Relaxed surfaces of ZrSb2 (P4/nmm)

Miller indices refer to the conventional cell with roughly a = 4.0 Å, c = 8.7 Å. A slab's termination, or an adsorbate's site, needn't be the most stable one. Unless it was free, the lattice is the bulk crystal's, which may come from another functional.

A (111) slab (20 Sb and 10 Zr atoms), relaxed in r2SCAN:
30
Lattice="5.8409 0 0 2.9205 9.132 0 0 0 27.3741" pbc="T T F"
Sb 2.92 2.408 7.838
Sb 4.418 8.046 7.842
Sb 7.264 8.046 7.842
Zr 5.841 1.488 7.93
Sb 5.841 4.45 8.657
Zr 2.92 5.364 8.98
Zr 2.92 0.643 10.264
Sb 5.841 1.642 10.712
Sb 4.375 7.211 10.809
Sb 7.306 7.211 10.809
Sb 2.92 3.53 11.334
Zr 5.841 4.581 11.646
Zr 2.92 8.916 13.025
Sb 2.92 0.807 13.305
Sb 4.378 6.33 13.687
Sb 7.304 6.33 13.687
Sb 5.841 2.721 14.069
Zr 2.92 3.745 14.349
Zr 5.841 8.079 15.728
Sb 2.92 9.13 16.04
Sb 4.375 5.449 16.565
Sb 7.306 5.449 16.565
Sb 2.92 1.886 16.662
Zr 5.841 2.885 17.111
Zr 2.92 7.296 18.394
Sb 5.841 8.21 18.717
Zr 2.92 2.04 19.444
Sb 5.841 1.121 19.536
Sb 4.418 4.614 19.532
Sb 7.264 4.614 19.532

A (110) slab (40 Sb and 20 Zr atoms), relaxed in r2SCAN:
60
Lattice="8.6525 0 0 0 11.6819 0 0 0 29.6023" pbc="T T F"
Sb 8.257 1.459 7.535
Sb 8.251 4.317 7.469
Sb 5.45 8.76 8.947
Sb 3.105 0.01 8.978
Sb 3.107 5.843 8.951
Zr 2.053 2.919 9.111
Zr 6.135 0.004 9.332
Sb 5.22 2.911 9.268
Zr 6.143 5.817 9.309
Zr 2.476 8.774 9.403
Sb 8.589 7.334 9.927
Sb 8.58 10.203 10.084
Sb 8.537 1.443 10.447
Sb 8.533 4.416 10.378
Sb 3.266 2.927 11.8
Zr 2.236 5.844 11.849
Zr 2.23 0.008 11.893
Zr 6.346 8.765 11.878
Zr 6.338 2.909 12.012
Sb 5.292 5.843 12.046
Sb 3.3 8.769 12.065
Sb 5.276 11.674 12.071
Sb 8.611 7.3 13.158
Sb 8.646 4.381 13.325
Sb 8.631 10.215 13.264
Sb 0.008 1.457 13.434
Sb 3.333 5.843 14.737
Sb 3.316 0.007 14.781
Zr 2.261 2.932 14.785
Zr 6.391 5.829 14.818
Zr 2.228 8.766 14.79
Sb 5.336 8.754 14.822
Zr 6.424 11.677 14.813
Sb 5.32 2.918 14.866
Sb 8.645 7.305 16.168
Sb 0.006 4.38 16.277
Sb 0.022 10.228 16.339
Sb 0.041 1.462 16.444
Sb 3.377 8.769 17.531
Sb 5.353 11.674 17.538
Sb 3.361 2.919 17.556
Zr 2.314 5.852 17.591
Zr 6.422 8.753 17.71
Zr 2.307 11.678 17.725
Zr 6.416 2.917 17.753
Sb 5.386 5.835 17.802
Sb 0.119 4.345 19.225
Sb 0.115 7.319 19.155
Sb 0.072 10.241 19.518
Sb 0.064 1.427 19.675
Zr 6.176 11.67 20.2
Zr 2.509 2.945 20.294
Sb 3.432 5.851 20.334
Zr 2.517 8.757 20.271
Zr 6.6 5.842 20.491
Sb 5.548 8.752 20.624
Sb 3.203 0.002 20.656
Sb 5.546 2.918 20.651
Sb 0.401 4.444 22.134
Sb 0.395 7.302 22.068

A (101) slab (16 Sb and 8 Zr atoms), relaxed in r2SCAN:
24
Lattice="4.1302 0 0 0 9.5877 0 0 0 28.9167" pbc="T T F"
Sb 3.098 7.441 7.574
Sb 3.098 1.61 7.84
Zr 3.098 4.266 9.077
Zr 1.033 9.34 9.091
Sb 1.033 6.468 9.489
Sb 1.033 2.54 10.301
Sb 3.098 9.414 11.321
Sb 3.098 5.659 11.606
Zr 3.098 2.643 12.617
Zr 1.033 7.627 12.647
Sb 1.033 4.703 13.501
Sb 1.033 0.81 13.943
Sb 3.098 7.69 14.973
Sb 3.098 3.797 15.416
Zr 3.098 0.874 16.27
Zr 1.033 5.857 16.3
Sb 1.033 2.842 17.31
Sb 1.033 8.674 17.596
Sb 3.098 5.96 18.616
Sb 3.098 2.032 19.427
Zr 1.033 4.234 19.84
Zr 3.098 8.748 19.825
Sb 1.033 6.89 21.076
Sb 1.033 1.059 21.343

A (001) slab (8 Sb and 4 Zr atoms), relaxed in r2SCAN:
12
Lattice="4.1302 0 0 0 4.1302 0 0 0 30.2826" pbc="T T F"
Sb 3.098 3.098 7.561
Zr 1.033 1.033 8.57
Sb 3.098 1.033 10.821
Sb 1.033 3.098 10.821
Zr 3.098 3.098 13.091
Sb 1.033 1.033 14.14
Sb 3.098 3.098 16.143
Zr 1.033 1.033 17.192
Sb 3.098 1.033 19.462
Sb 1.033 3.098 19.462
Zr 3.098 3.098 21.713
Sb 1.033 1.033 22.722
